Relaxed structures from a DFT study of Ni on Hf's site in free-standing monolayer 1T-HfS2

They can include metastable forms and reference structures, such as a clean host or a free molecule. Learned potentials proposed many of the starting structures, and made any amorphous part.

A slab (Hf35NiS72, charge -2, net moment 2 μB), relaxed in r2SCAN+rVV10:
108
Lattice="21.7999 0 0 -10.8999 18.8793 0 0 0 19" pbc="T T F"
S 16.359 1.032 8.049
S 7.262 4.194 8.028
S 10.899 4.189 8.023
S 14.537 4.193 8.024
S 18.185 4.196 8.049
S 9.077 7.346 8.025
S 12.722 7.346 8.024
S 10.9 10.494 8.03
S 1.783 1.029 8.061
S 5.441 1.033 8.052
S 9.081 1.032 8.053
S 12.719 1.031 8.051
S 20.018 1.029 8.06
S 0.001 4.203 8.063
S 3.616 4.196 8.053
S -1.801 7.348 8.086
S 1.803 7.347 8.088
S 5.434 7.349 8.056
S 16.366 7.35 8.052
S -3.62 10.497 8.088
S 0.001 10.492 8.107
S 3.62 10.496 8.09
S 7.253 10.499 8.057
S 14.547 10.5 8.055
S -5.439 13.645 8.089
S -1.813 13.633 8.107
S 1.814 13.632 8.107
S 5.439 13.644 8.088
S 9.074 13.649 8.054
S 12.726 13.65 8.055
S -7.26 16.777 8.065
S -3.636 16.766 8.087
S 0 16.765 8.087
S 3.637 16.765 8.085
S 7.26 16.777 8.064
S 10.9 16.82 8.062
Hf 16.387 3.126 9.449
Hf 10.9 6.293 9.45
Ni 0 0 9.497
Hf 3.509 0 9.498
Hf 7.222 0 9.499
Hf 10.9 0 9.498
Hf 14.579 0 9.496
Hf 18.29 0.001 9.495
Hf -1.755 3.039 9.496
Hf 1.755 3.039 9.497
Hf 5.413 3.125 9.453
Hf 9.071 3.138 9.461
Hf 12.728 3.138 9.458
Hf 0 6.25 9.544
Hf -3.611 6.254 9.496
Hf 3.611 6.254 9.501
Hf 7.253 6.287 9.463
Hf 14.547 6.288 9.459
Hf -5.45 9.44 9.5
Hf -1.818 9.425 9.539
Hf 1.818 9.424 9.54
Hf 5.45 9.44 9.503
Hf 9.082 9.454 9.464
Hf 12.718 9.455 9.463
Hf -7.289 12.626 9.502
Hf -3.647 12.592 9.54
Hf 3.647 12.592 9.54
Hf 7.29 12.625 9.502
Hf 10.9 12.63 9.456
Hf -1.829 15.741 9.539
Hf 1.829 15.741 9.538
Hf -9.146 15.84 9.499
Hf -5.488 15.754 9.547
Hf 5.487 15.754 9.545
Hf 9.144 15.841 9.499
Hf 0 12.586 9.551
S 0 2.057 10.932
S 3.639 2.101 10.932
S 7.264 2.112 10.912
S 10.901 2.113 10.91
S 14.537 2.113 10.908
S 18.16 2.102 10.929
S -1.826 5.228 10.943
S 1.825 5.227 10.946
S 5.461 5.233 10.913
S 9.087 5.245 10.894
S 12.714 5.245 10.892
S 16.339 5.233 10.909
S -3.647 8.379 10.945
S 3.647 8.379 10.948
S 7.28 8.382 10.914
S 10.9 8.386 10.895
S 14.52 8.382 10.912
S -5.466 11.53 10.947
S 5.466 11.531 10.948
S 9.098 11.533 10.915
S 12.702 11.532 10.915
S -7.285 14.684 10.948
S 7.285 14.685 10.946
S 10.9 14.677 10.934
S -5.459 17.847 10.946
S -1.819 17.848 10.945
S 1.82 17.848 10.944
S 5.459 17.847 10.943
S -9.118 17.851 10.934
S 9.118 17.852 10.933
S 0 8.384 10.972
S -1.822 11.533 10.977
S 1.823 11.534 10.977
S -3.638 14.687 10.973
S 0.001 14.691 10.976
S 3.638 14.688 10.972

A slab (Hf35NiS72, charge -2, net moment 2 μB), relaxed in HSE06:
108
Lattice="21.8967 0 0 -10.9484 18.9631 0 0 0 19" pbc="T T F"
S 7.3 4.214 8.05
S 14.597 4.214 8.05
S 10.949 10.534 8.045
S 1.807 1.043 8.069
S 5.471 1.042 8.064
S 9.122 1.044 8.067
S 12.773 1.044 8.066
S 16.426 1.043 8.061
S 20.09 1.045 8.066
S 0 4.222 8.069
S 3.638 4.217 8.063
S 10.948 4.211 8.053
S 18.26 4.217 8.063
S -1.814 7.377 8.084
S 1.814 7.376 8.083
S 5.465 7.378 8.065
S 9.122 7.375 8.05
S 12.776 7.375 8.051
S 16.432 7.378 8.066
S -3.641 10.54 8.08
S 0 10.536 8.089
S 3.641 10.539 8.078
S 7.291 10.54 8.062
S 14.607 10.541 8.064
S -5.466 13.705 8.082
S -1.824 13.696 8.089
S 1.823 13.696 8.087
S 5.467 13.704 8.078
S 9.116 13.704 8.057
S 12.783 13.705 8.059
S -3.653 16.847 8.084
S 0 16.847 8.081
S 3.652 16.847 8.081
S -7.291 16.854 8.067
S 7.292 16.853 8.063
S 10.95 16.877 8.063
Ni -0.001 0.001 9.5
Hf 3.53 0 9.504
Hf 7.256 0 9.504
Hf 10.949 0 9.503
Hf 14.642 0 9.501
Hf 18.368 0 9.5
Hf -1.764 3.056 9.503
Hf 1.765 3.056 9.504
Hf 5.438 3.14 9.466
Hf 16.459 3.14 9.465
Hf 9.112 3.152 9.483
Hf 12.785 3.152 9.483
Hf -3.627 6.283 9.503
Hf 0 6.28 9.539
Hf 3.628 6.283 9.503
Hf 7.286 6.315 9.481
Hf 10.949 6.321 9.48
Hf 14.611 6.316 9.482
Hf -5.474 9.482 9.501
Hf -1.826 9.467 9.524
Hf 1.826 9.467 9.522
Hf 5.474 9.482 9.499
Hf 9.122 9.496 9.477
Hf 12.775 9.496 9.478
Hf -3.662 12.648 9.522
Hf 0 12.642 9.523
Hf 3.663 12.648 9.519
Hf -7.321 12.68 9.5
Hf 7.321 12.68 9.497
Hf 10.948 12.684 9.46
Hf -5.51 15.823 9.538
Hf -1.836 15.811 9.524
Hf 1.836 15.811 9.521
Hf 5.51 15.823 9.534
Hf -9.184 15.907 9.5
Hf 9.184 15.907 9.497
S -0.001 2.086 10.938
S 3.657 2.111 10.938
S 7.295 2.118 10.923
S 10.949 2.116 10.925
S 14.603 2.117 10.921
S 18.24 2.11 10.936
S -1.832 5.259 10.943
S 1.832 5.259 10.943
S 5.482 5.259 10.922
S 9.124 5.269 10.915
S 12.772 5.268 10.916
S 16.416 5.258 10.922
S -3.658 8.423 10.939
S 3.658 8.424 10.938
S 7.307 8.425 10.921
S 10.948 8.429 10.913
S 14.589 8.425 10.923
S -5.483 11.584 10.938
S 5.484 11.585 10.934
S 9.135 11.588 10.916
S 12.761 11.587 10.917
S -7.311 14.747 10.941
S 7.311 14.747 10.937
S 10.948 14.741 10.932
S -9.142 17.919 10.937
S -5.478 17.92 10.943
S -1.825 17.919 10.94
S 1.826 17.919 10.938
S 5.479 17.92 10.939
S 9.142 17.919 10.934
S 0.001 8.429 10.955
S -1.827 11.588 10.952
S 1.828 11.588 10.95
S -3.649 14.749 10.955
S 3.651 14.749 10.952
S 0.001 14.752 10.952

A slab (Hf35NiS72, charge +2), relaxed in HSE06:
108
Lattice="21.8967 0 0 -10.9484 18.9631 0 0 0 19" pbc="T T F"
S 10.711 15.998 7.89
S 5.418 1.021 8.033
S -0.028 4.243 7.97
S 3.66 4.215 7.963
S 7.306 4.222 8.042
S 18.212 4.211 8.046
S -1.854 7.391 8.041
S 1.834 7.39 8.007
S 5.487 7.378 8.027
S 9.671 14.189 7.966
S 9.125 1.045 8.067
S 12.807 1.042 8.121
S 10.961 4.226 8.085
S 14.606 4.211 8.11
S 9.134 7.415 8.089
S 12.783 7.387 8.107
S 16.418 7.379 8.103
S -3.659 10.542 8.109
S -0.009 10.558 8.06
S 3.661 10.568 8.077
S -5.468 13.667 8.136
S -1.824 13.703 8.1
S 1.831 13.73 8.102
S -7.357 16.811 8.096
S -3.655 16.843 8.073
S 0.02 16.855 8.115
S 1.547 0.929 8.227
S 16.487 1.021 8.159
S 14.624 10.537 8.155
S 10.965 10.596 8.155
S 7.291 10.654 8.18
S 12.892 13.611 8.186
S 5.557 13.687 8.236
S 3.697 16.85 8.179
S 20.289 0.944 8.315
S 7.355 16.841 8.303
Hf 5.473 3.143 9.445
Hf -1.86 3.24 9.43
Hf 1.842 3.212 9.352
Hf -0.004 6.342 9.407
Hf 3.645 6.312 9.441
Hf 7.282 0.004 9.479
Hf 10.939 0.011 9.528
Hf 9.121 3.16 9.484
Hf 12.768 3.167 9.533
Hf -3.658 6.343 9.504
Hf 7.312 6.307 9.497
Hf 10.948 6.324 9.528
Hf 14.603 6.308 9.547
Hf 5.444 9.41 9.471
Hf -1.816 9.484 9.498
Hf 1.81 9.483 9.458
Hf 9.135 9.49 9.543
Hf -0.024 12.649 9.523
Hf 3.56 12.66 9.522
Hf -5.447 15.8 9.504
Hf -1.818 15.814 9.536
Hf -7.334 18.944 9.506
Hf 14.598 0.015 9.587
Ni -0.002 0.168 9.638
Hf 16.418 3.162 9.553
Hf 12.805 9.449 9.552
Hf -5.452 9.471 9.565
Hf -7.224 12.605 9.642
Hf -3.627 12.64 9.553
Hf -9.068 15.72 9.594
Hf 1.819 15.828 9.588
Hf 5.466 15.824 9.648
Hf 18.251 0.022 9.66
Hf 11.092 12.621 9.658
Hf 7.07 12.52 9.831
Hf 9.122 15.862 9.873
S 0.012 2.05 10.777
S -9.34 17.972 10.754
S 3.602 2.13 10.851
S 7.266 2.111 10.898
S 10.927 2.119 10.946
S 1.801 5.229 10.854
S -1.773 5.254 10.905
S 5.445 5.254 10.877
S 9.107 5.264 10.934
S 0.019 8.404 10.896
S 3.632 8.394 10.899
S 7.279 8.423 10.929
S 1.815 11.563 10.946
S -5.516 17.923 10.925
S -1.856 17.931 10.941
S 9.378 18.084 10.927
S 14.601 2.127 10.986
S 18.291 2.179 10.976
S 12.765 5.272 10.966
S 16.448 5.276 10.963
S -3.606 8.399 10.963
S 10.939 8.435 10.972
S 14.608 8.414 10.992
S -5.396 11.554 11.034
S -1.794 11.572 10.966
S 9.144 11.661 10.951
S -0.014 14.746 10.975
S 3.625 14.728 11.018
S -7.274 14.768 11.015
S -3.655 14.767 10.966
S 1.815 17.93 10.996
S 5.345 11.494 11.087
S 12.834 11.553 11.059
S 7.313 14.702 11.104
S 11.027 14.722 11.11
S 5.489 17.933 11.076

A slab (Hf35NiS72, charge +1, net moment 1 μB), relaxed in HSE06:
108
Lattice="21.8967 0 0 -10.9484 18.9631 0 0 0 19" pbc="T T F"
S 1.826 0.941 7.833
S 3.705 4.237 7.836
S 5.538 1.037 7.932
S -0.145 4.242 7.951
S 7.318 4.206 8.009
S -1.881 7.397 8.018
S 1.836 7.402 7.96
S 5.481 7.375 8.015
S -3.667 10.538 8.039
S 0.01 10.556 8.017
S 3.673 10.562 8.042
S -5.474 13.664 8.035
S -1.805 13.7 8.038
S -7.304 16.746 7.961
S -3.621 16.837 8.019
S 9.159 1.041 8.058
S 12.828 1.048 8.135
S 10.966 4.203 8.09
S 18.148 4.242 8.07
S 9.132 7.369 8.067
S 12.769 7.361 8.103
S 16.376 7.38 8.07
S 7.314 10.55 8.082
S 10.945 10.531 8.1
S 14.582 10.516 8.067
S 12.761 13.64 8.07
S 1.862 13.719 8.078
S 5.515 13.747 8.129
S 0.043 16.86 8.082
S 14.61 4.194 8.152
S 9.139 13.762 8.183
S 10.944 16.813 8.18
S 3.72 16.874 8.164
S 16.571 1.008 8.306
S 7.374 16.975 8.321
S 20.523 1.048 8.667
Hf 1.889 3.12 9.042
Hf -7.334 18.946 9.219
Hf 5.481 3.125 9.379
Hf 3.649 6.315 9.413
Hf 0.038 6.369 9.354
Hf -1.812 9.515 9.437
Hf 1.837 9.503 9.44
Hf -5.462 15.796 9.438
Hf -3.665 18.936 9.448
Hf 9.116 3.143 9.482
Hf -1.999 3.463 9.501
Hf 7.288 6.306 9.46
Hf 10.928 6.317 9.525
Hf -3.728 6.457 9.501
Hf -5.502 9.53 9.499
Hf 5.486 9.48 9.477
Hf 9.12 9.47 9.517
Hf 12.759 9.478 9.531
Hf -7.297 12.639 9.497
Hf 3.669 12.64 9.517
Hf 7.331 12.643 9.548
Hf -3.639 12.652 9.465
Hf 0.014 12.658 9.474
Hf -9.092 15.748 9.495
Hf -1.812 15.8 9.479
Hf 1.843 15.805 9.539
Ni -10.739 18.609 9.494
Hf -0.003 18.952 9.522
Hf 12.749 3.161 9.559
Hf 16.362 3.152 9.648
Hf 14.563 6.327 9.564
Hf 10.948 12.629 9.555
Hf 5.502 15.779 9.62
Hf 3.655 18.961 9.588
Hf 9.157 15.827 9.777
Hf 7.302 18.887 9.96
S -0.221 1.712 10.335
S 3.511 2.099 10.678
S 1.791 5.116 10.696
S 5.425 5.215 10.835
S 0.012 8.409 10.849
S -9.083 17.89 10.813
S -5.539 17.929 10.812
S 7.235 2.096 10.869
S 9.085 5.248 10.921
S -1.799 5.368 10.931
S 3.627 8.378 10.865
S 7.276 8.394 10.917
S -3.631 8.472 10.93
S -5.451 11.595 10.928
S -1.811 11.587 10.895
S 1.826 11.568 10.909
S 5.468 11.553 10.94
S -7.245 14.733 10.921
S 0 14.74 10.931
S -3.645 14.751 10.895
S -1.845 17.904 10.915
S 10.914 2.1 10.957
S 14.568 2.111 11.04
S 12.749 5.27 10.983
S 16.432 5.328 10.983
S 10.936 8.414 10.959
S 14.604 8.447 10.959
S 9.128 11.556 10.976
S 12.801 11.574 10.959
S 3.647 14.728 10.989
S 11.049 14.699 11.031
S 1.82 17.903 10.985
S 18.297 2.246 11.05
S 7.283 14.686 11.064
S 5.425 17.872 11.164
S 9.219 17.85 11.167

A slab (Hf35NiS72, charge +1, net moment 1 μB), relaxed in HSE06:
108
Lattice="21.8967 0 0 -10.9484 18.9631 0 0 0 19" pbc="T T F"
S 0.001 16.866 7.944
S 9.113 1.06 7.96
S 12.784 1.059 7.96
S 1.01 1.179 7.981
S 20.889 1.179 7.981
S 7.255 4.187 8.003
S 10.948 4.197 7.984
S 14.642 4.186 8.002
S 5.455 7.361 7.998
S 9.11 7.356 7.975
S 12.786 7.355 7.974
S 16.441 7.361 7.996
S -3.649 10.528 7.983
S 0 10.528 7.997
S 3.649 10.528 7.986
S 7.293 10.532 7.981
S 10.948 10.528 7.961
S 14.602 10.532 7.978
S -5.485 13.682 7.956
S -1.83 13.686 7.951
S 1.831 13.687 7.953
S 5.485 13.682 7.959
S 9.113 13.702 7.965
S 12.782 13.702 7.962
S 10.947 16.843 7.961
S -3.665 16.862 7.97
S 3.665 16.861 7.973
S 5.356 0.986 8.093
S 16.54 0.985 8.093
S 3.533 4.164 8.108
S 18.365 4.163 8.106
S -1.804 7.383 8.051
S 1.805 7.383 8.052
S -7.276 16.958 8.056
S 7.275 16.957 8.059
S 0.001 4.313 8.185
Hf 7.353 0.008 9.383
Hf 14.544 0.007 9.384
Hf 5.431 3.151 9.446
Hf 9.114 3.174 9.427
Hf 12.782 3.174 9.427
Hf 16.465 3.15 9.446
Hf -3.663 6.345 9.444
Hf 3.663 6.346 9.446
Hf 7.292 6.314 9.422
Hf 10.948 6.324 9.394
Hf 14.605 6.314 9.421
Hf -1.834 9.508 9.447
Hf 1.834 9.508 9.448
Hf 5.49 9.494 9.43
Hf 9.127 9.48 9.394
Hf 12.769 9.48 9.393
Hf 16.406 9.493 9.426
Hf -3.647 12.622 9.403
Hf 3.647 12.622 9.406
Hf 7.334 12.65 9.426
Hf 14.562 12.649 9.423
Hf 0 12.652 9.389
Hf 10.948 12.659 9.373
Hf -5.465 15.713 9.384
Hf 5.465 15.713 9.388
Hf -1.823 15.792 9.363
Hf 1.823 15.792 9.365
Hf 9.179 15.856 9.375
Hf 12.718 15.856 9.372
Hf 0 18.959 9.396
Ni 10.95 18.83 9.543
Hf 0 6.422 9.556
Hf -1.728 3.283 9.731
Hf 1.728 3.283 9.733
Hf -7.123 18.796 9.748
Hf 7.123 18.795 9.75
S 7.296 2.086 10.847
S 10.949 2.092 10.832
S 14.601 2.087 10.847
S 9.124 5.263 10.846
S 12.773 5.263 10.845
S 7.308 8.422 10.845
S 10.949 8.42 10.829
S 14.589 8.422 10.842
S -5.475 11.595 10.84
S 5.474 11.595 10.844
S 9.141 11.586 10.833
S 12.756 11.586 10.831
S -3.638 14.749 10.825
S 3.637 14.749 10.828
S -7.308 14.754 10.824
S -0.001 14.764 10.812
S 7.308 14.754 10.827
S 10.949 14.753 10.83
S -1.819 17.9 10.823
S 1.818 17.9 10.825
S -9.226 17.973 10.805
S 9.226 17.973 10.806
S 3.603 2.06 10.899
S 18.294 2.061 10.898
S 5.472 5.258 10.872
S 16.425 5.258 10.871
S -3.661 8.446 10.871
S 3.661 8.446 10.874
S 0 8.535 10.931
S -1.827 11.63 10.852
S 1.825 11.63 10.853
S -1.837 5.386 11.01
S 1.836 5.386 11.012
S -5.355 17.814 10.985
S 5.355 17.814 10.988
S 0 2.154 11.056

A slab (Hf35NiS72, charge +1, net moment 1 μB), relaxed in HSE06:
108
Lattice="21.8967 0 0 -10.9484 18.9631 0 0 0 19" pbc="T T F"
S 16.436 1.055 8.039
S 18.254 4.205 8.039
S 5.454 1.056 8.07
S 9.116 1.052 8.071
S 12.777 1.052 8.063
S 0.011 4.228 8.057
S 3.654 4.205 8.054
S 7.3 4.215 8.072
S 10.949 4.214 8.065
S 14.599 4.215 8.059
S -1.826 7.376 8.062
S 1.832 7.375 8.065
S 5.474 7.373 8.066
S 9.125 7.376 8.067
S 12.775 7.377 8.064
S 16.428 7.375 8.061
S -3.651 10.541 8.069
S 0 10.539 8.063
S 3.652 10.536 8.067
S 7.302 10.54 8.066
S 10.95 10.537 8.07
S 14.596 10.546 8.069
S -5.482 13.704 8.079
S -1.828 13.7 8.069
S 1.824 13.698 8.065
S 5.48 13.694 8.068
S 9.135 13.7 8.054
S 12.763 13.716 8.067
S 7.294 16.843 8.058
S -7.302 16.861 8.089
S -3.658 16.863 8.08
S -0.003 16.858 8.071
S 3.65 16.858 8.064
S 1.68 0.978 8.247
S 20.234 0.961 8.223
S 10.942 17.021 8.242
Ni 0.001 0.001 9.5
Hf 3.689 0.003 9.527
Hf 7.312 0.002 9.509
Hf 10.949 0.002 9.501
Hf 14.586 0 9.491
Hf -1.842 3.198 9.474
Hf 1.857 3.216 9.499
Hf 5.486 3.167 9.514
Hf 9.129 3.166 9.502
Hf 12.774 3.165 9.495
Hf 16.419 3.163 9.491
Hf -3.654 6.334 9.491
Hf 0 6.335 9.483
Hf 3.661 6.34 9.498
Hf 7.308 6.322 9.503
Hf 10.951 6.322 9.499
Hf 14.596 6.321 9.494
Hf -5.473 9.483 9.498
Hf -1.822 9.49 9.495
Hf 1.822 9.49 9.495
Hf 5.475 9.482 9.499
Hf 9.128 9.477 9.503
Hf 12.773 9.477 9.502
Hf -7.293 12.632 9.507
Hf -3.646 12.645 9.504
Hf -0.001 12.645 9.5
Hf 3.643 12.644 9.496
Hf 7.289 12.625 9.501
Hf 10.949 12.632 9.512
Hf -5.47 15.802 9.509
Hf -1.823 15.801 9.505
Hf 1.822 15.8 9.498
Hf 5.465 15.798 9.488
Hf 9.094 15.751 9.499
Hf 12.79 15.768 9.524
Hf 7.26 18.96 9.475
S 0.008 1.945 10.752
S -9.284 18.003 10.778
S 9.271 17.987 10.755
S 3.655 2.124 10.942
S 7.301 2.108 10.937
S 10.954 2.108 10.93
S 14.609 2.104 10.92
S 18.252 2.106 10.91
S -1.812 5.252 10.93
S 1.815 5.267 10.943
S 5.471 5.274 10.933
S 9.127 5.269 10.935
S 12.779 5.267 10.929
S 16.432 5.263 10.919
S -3.646 8.421 10.928
S 0 8.429 10.926
S 3.648 8.427 10.932
S 7.299 8.431 10.932
S 10.951 8.428 10.935
S 14.602 8.426 10.928
S -5.477 11.591 10.936
S -1.825 11.589 10.933
S 1.825 11.59 10.931
S 5.476 11.593 10.933
S 9.12 11.592 10.933
S 12.775 11.59 10.935
S 10.939 14.739 10.941
S -3.649 14.751 10.94
S 0.001 14.752 10.935
S 3.65 14.751 10.929
S 7.298 14.761 10.946
S -1.827 17.914 10.938
S 1.835 17.914 10.93
S 5.497 17.911 10.932
S -7.305 14.761 10.96
S -5.485 17.911 10.961

A slab (Hf35NiS72, net moment 2 μB), relaxed in HSE06:
108
Lattice="21.8967 0 0 -10.9484 18.9631 0 0 0 19" pbc="T T F"
S 9.669 14.181 7.944
S 10.696 16.003 7.909
S 5.45 1.029 7.986
S 9.129 1.039 8.034
S 1.721 1.07 8.026
S -0.023 4.227 8.029
S 3.635 4.221 7.992
S 7.304 4.218 7.998
S 10.962 4.219 8.038
S -1.826 7.381 8.049
S 1.812 7.383 8.016
S 5.484 7.382 7.991
S 9.134 7.412 8.034
S 3.648 10.568 8.048
S -7.349 16.771 8.037
S -3.646 16.838 8.041
S 12.8 1.035 8.092
S 16.451 1.022 8.119
S 20.118 1.047 8.127
S 14.612 4.204 8.067
S 18.249 4.211 8.075
S 12.787 7.381 8.052
S 16.431 7.375 8.07
S -3.642 10.537 8.078
S 14.632 10.529 8.099
S -0.008 10.554 8.051
S 10.967 10.595 8.1
S 7.291 10.657 8.126
S 12.892 13.614 8.141
S -5.451 13.668 8.092
S -1.817 13.702 8.077
S 1.825 13.731 8.082
S 0.018 16.851 8.091
S 5.541 13.691 8.204
S 3.686 16.844 8.155
S 7.343 16.796 8.263
Hf 1.773 3.098 9.446
Hf 5.435 3.137 9.402
Hf 9.11 3.151 9.438
Hf 3.615 6.269 9.432
Hf 7.3 6.302 9.444
Hf 5.436 9.398 9.427
Hf -7.433 18.953 9.381
Hf 7.247 0.008 9.454
Hf 10.938 0.014 9.502
Hf -1.774 3.109 9.511
Hf 12.78 3.157 9.489
Hf 16.459 3.153 9.507
Hf -3.621 6.289 9.494
Hf -0.003 6.298 9.481
Hf 10.951 6.316 9.469
Hf 14.622 6.301 9.493
Hf 12.812 9.449 9.49
Hf -5.439 9.451 9.518
Hf -1.817 9.462 9.493
Hf 1.812 9.463 9.452
Hf 9.134 9.492 9.482
Hf -3.633 12.638 9.521
Hf -0.027 12.64 9.509
Hf 3.561 12.662 9.496
Hf -5.457 15.821 9.478
Hf -1.824 15.82 9.517
Hf 14.63 0.019 9.57
Hf 18.346 0.027 9.551
Ni -0.008 0.345 9.63
Hf -7.222 12.608 9.574
Hf 11.098 12.633 9.606
Hf -9.066 15.748 9.592
Hf 1.818 15.835 9.572
Hf 5.465 15.845 9.639
Hf 7.071 12.528 9.779
Hf 9.104 15.88 9.888
S -9.282 17.917 10.727
S 3.644 2.077 10.847
S 7.273 2.117 10.863
S 10.926 2.128 10.91
S -1.812 5.295 10.929
S 1.846 5.285 10.887
S 5.47 5.254 10.851
S 9.112 5.269 10.881
S 12.763 5.277 10.914
S 16.428 5.271 10.937
S -3.624 8.417 10.94
S 0.02 8.431 10.91
S 3.654 8.419 10.878
S 7.289 8.425 10.879
S 10.942 8.435 10.912
S 14.603 8.412 10.941
S -1.8 11.578 10.947
S 1.819 11.569 10.928
S 9.146 11.651 10.899
S -3.656 14.763 10.937
S -5.528 17.93 10.859
S -1.856 17.932 10.913
S 14.596 2.136 10.955
S 18.259 2.13 10.973
S 0.028 2.253 11.005
S 5.357 11.499 11.045
S 12.842 11.544 11.002
S -5.404 11.553 10.985
S -7.256 14.743 10.979
S -0.018 14.745 10.956
S 3.614 14.722 10.999
S 1.806 17.932 10.973
S 5.485 17.941 11.025
S 9.271 18.029 10.964
S 7.286 14.682 11.091
S 11.024 14.696 11.088

A slab (Hf35NiS72, charge -1, net moment 1 μB), relaxed in HSE06:
108
Lattice="21.8967 0 0 -10.9484 18.9631 0 0 0 19" pbc="T T F"
S 1.834 1.058 7.916
S 9.137 1.044 8.046
S 5.512 1.056 7.974
S -0.039 4.214 8.013
S 3.671 4.246 7.973
S 7.325 4.23 8.008
S 10.968 4.216 8.045
S 5.473 7.392 8.045
S 9.134 7.392 8.045
S -7.318 16.821 8.015
S 12.792 1.041 8.079
S 16.479 1.01 8.135
S 14.616 4.203 8.068
S 18.265 4.178 8.072
S -1.825 7.368 8.069
S 1.815 7.38 8.055
S 12.786 7.383 8.056
S 16.437 7.37 8.068
S -3.647 10.537 8.076
S -0.004 10.536 8.083
S 3.644 10.548 8.084
S 7.297 10.559 8.079
S 10.947 10.558 8.069
S 14.601 10.551 8.069
S -5.48 13.699 8.071
S -1.826 13.691 8.083
S 1.826 13.696 8.105
S 5.469 13.717 8.125
S 12.75 13.73 8.074
S 9.114 13.767 8.136
S -3.65 16.845 8.056
S 0.008 16.845 8.085
S 3.665 16.842 8.125
S 20.183 0.923 8.195
S 7.301 16.857 8.188
S 10.892 17.017 8.196
Hf 3.577 0.037 9.326
Hf 1.82 3.076 9.324
Hf 5.466 3.157 9.402
Ni -0.001 0 9.5
Hf 7.272 0.001 9.47
Hf 10.948 0 9.501
Hf 14.624 0 9.531
Hf 16.453 3.136 9.504
Hf 20.126 3.062 9.498
Hf 9.124 3.159 9.457
Hf 12.786 3.157 9.492
Hf -3.627 6.283 9.5
Hf 0.006 6.279 9.495
Hf 3.636 6.297 9.469
Hf 7.297 6.324 9.457
Hf 10.954 6.325 9.476
Hf 14.613 6.317 9.488
Hf -5.474 9.482 9.5
Hf -1.827 9.465 9.512
Hf 1.821 9.467 9.508
Hf 5.474 9.482 9.5
Hf 9.127 9.496 9.493
Hf 12.775 9.499 9.489
Hf -3.665 12.647 9.513
Hf -0.006 12.638 9.525
Hf 3.651 12.64 9.544
Hf -7.321 12.68 9.501
Hf 7.312 12.666 9.531
Hf 10.941 12.685 9.505
Hf -5.506 15.828 9.497
Hf -1.838 15.806 9.509
Hf 1.824 15.805 9.544
Hf -9.179 15.901 9.503
Hf 5.481 15.807 9.599
Hf 9.128 15.887 9.676
Hf 7.37 18.927 9.674
S 0.056 1.946 10.804
S 3.647 2.106 10.812
S -9.235 18.04 10.805
S 7.283 2.122 10.876
S 10.94 2.118 10.916
S 14.598 2.119 10.945
S -1.802 5.233 10.926
S 1.834 5.196 10.864
S 5.479 5.246 10.876
S 9.122 5.267 10.896
S 12.774 5.272 10.918
S 16.428 5.265 10.93
S -3.653 8.412 10.932
S 0.001 8.405 10.932
S 3.651 8.405 10.921
S 7.304 8.416 10.917
S 10.952 8.427 10.918
S 14.595 8.427 10.925
S -5.489 11.594 10.933
S -1.838 11.581 10.945
S 9.133 11.584 10.946
S 12.773 11.595 10.932
S -7.317 14.786 10.928
S -3.668 14.761 10.933
S -1.844 17.923 10.922
S -5.532 17.954 10.865
S 18.266 2.142 10.986
S 1.814 11.571 10.956
S 5.475 11.572 10.955
S -0.02 14.748 10.956
S 3.623 14.734 10.993
S 7.278 14.718 11.027
S 10.987 14.749 10.987
S 1.811 17.92 10.955
S 5.436 17.908 11.027
S 9.115 17.906 11.084
